Relaxed crystal structures

Mn4Al3Si5 (P2), relaxed in r2SCAN:
{"group": "P2", "cell": {"a": 4.449, "b": 7.74, "c": 4.815, "beta": 118.39}, "sites": [["Mn", "1a", 0, 0, 0], ["Si", "1a", 0, 0.3164, 0], ["Si", "1a", 0, 0.6627, 0], ["Mn", "1c", 0.5, 0.4759, 0], ["Al", "1c", 0.5, 0.822, 0], ["Si", "1c", 0.5, 0.1575, 0], ["Mn", "1b", 0, 0.723, 0.5], ["Al", "1b", 0, 0.0603, 0.5], ["Si", "1b", 0, 0.4053, 0.5], ["Mn", "1d", 0.5, 0.2387, 0.5], ["Al", "1d", 0.5, 0.5687, 0.5], ["Si", "1d", 0.5, 0.9049, 0.5]]}

Mn4Al3Si5 (P4mm), relaxed in r2SCAN:
{"group": "P4mm", "cell": {"a": 4.284, "c": 7.721}, "sites": [["Mn", "1a", 0, 0, 0.0032], ["Mn", "1b", 0.5, 0.5, 0], ["Mn", "2c", 0.5, 0, 0.4886], ["Si", "1a", 0, 0, 0.328], ["Al", "1b", 0.5, 0.5, 0.3233], ["Si", "1a", 0, 0, 0.642], ["Si", "1b", 0.5, 0.5, 0.64], ["Al", "2c", 0.5, 0, 0.8255], ["Si", "2c", 0.5, 0, 0.1479]]}

MnNiAl4 (I41/amd), relaxed in r2SCAN:
{"group": "I4_1/amd", "origin": 1, "cell": {"a": 4.316, "c": 16.895}, "sites": [["Mn", "4a", 0, 0, 0], ["Ni", "4b", 0, 0, 0.5], ["Al", "8e", 0, 0, 0.17], ["Al", "8e", 0, 0, 0.3247]]}

MnGa2Al2 (Pn-3m), relaxed in r2SCAN:
{"group": "Pn-3m", "origin": 1, "cell": {"a": 5.589}, "sites": [["Mn", "2a", 0, 0, 0], ["Al", "4b", 0.25, 0.25, 0.25], ["Ga", "4c", 0.75, 0.75, 0.75]]}

MnNiAl4 (P1), relaxed in r2SCAN:
{"group": "P1", "cell": {"a": 4.6, "b": 4.619, "c": 4.786, "alpha": 100.67, "beta": 102.6, "gamma": 119.51}, "sites": [["Mn", "1a", 0, 0, 0], ["Ni", "1a", 0.7837, 0.2082, 0.4991], ["Al", "1a", 0.1196, 0.8731, 0.5006], ["Al", "1a", 0.33, 0.6708, 0.0011], ["Al", "1a", 0.4613, 0.5263, 0.5011], ["Al", "1a", 0.6728, 0.3299, 0.0014]]}

MnNiAl4 (P1), no spin, relaxed in r2SCAN:
{"group": "P1", "cell": {"a": 4.461, "b": 4.607, "c": 4.853, "alpha": 98.24, "beta": 108.37, "gamma": 118.57}, "sites": [["Mn", "1a", 0, 0, 0], ["Ni", "1a", 0.7226, 0.1911, 0.4825], ["Al", "1a", 0.0644, 0.8826, 0.4988], ["Al", "1a", 0.3221, 0.6666, -0.0171], ["Al", "1a", 0.4051, 0.521, 0.4909], ["Al", "1a", 0.6738, 0.3282, 0.0042]]}

MnCo2Al3 (P4/mmm), relaxed in r2SCAN:
{"group": "P4/mmm", "cell": {"a": 2.865, "c": 8.796}, "sites": [["Mn", "1a", 0, 0, 0], ["Co", "2g", 0, 0, 0.3399], ["Al", "2h", 0.5, 0.5, 0.1857], ["Al", "1d", 0.5, 0.5, 0.5]]}

MnCo2Al3 (P-3m1), relaxed in r2SCAN:
{"group": "P-3m1", "cell": {"a": 4.091, "c": 5.085}, "sites": [["Mn", "1a", 0, 0, 0], ["Co", "2d", "1/3", "2/3", 0.3172], ["Al", "1b", 0, 0, 0.5], ["Al", "2d", "1/3", "2/3", 0.8073]]}

MnNi2Al3 (P4/mmm), relaxed in r2SCAN:
{"group": "P4/mmm", "cell": {"a": 2.83, "c": 9.317}, "sites": [["Mn", "1a", 0, 0, 0], ["Ni", "2g", 0, 0, 0.3445], ["Al", "1d", 0.5, 0.5, 0.5], ["Al", "2h", 0.5, 0.5, 0.1869]]}

MnNi2Al3 (Cmmm), relaxed in r2SCAN:
{"group": "Cmmm", "cell": {"a": 4.018, "b": 12.031, "c": 3.085}, "sites": [["Mn", "2a", 0, 0, 0], ["Ni", "4i", 0, 0.3323, 0], ["Al", "2c", 0.5, 0, 0.5], ["Al", "4j", 0, 0.1711, 0.5]]}
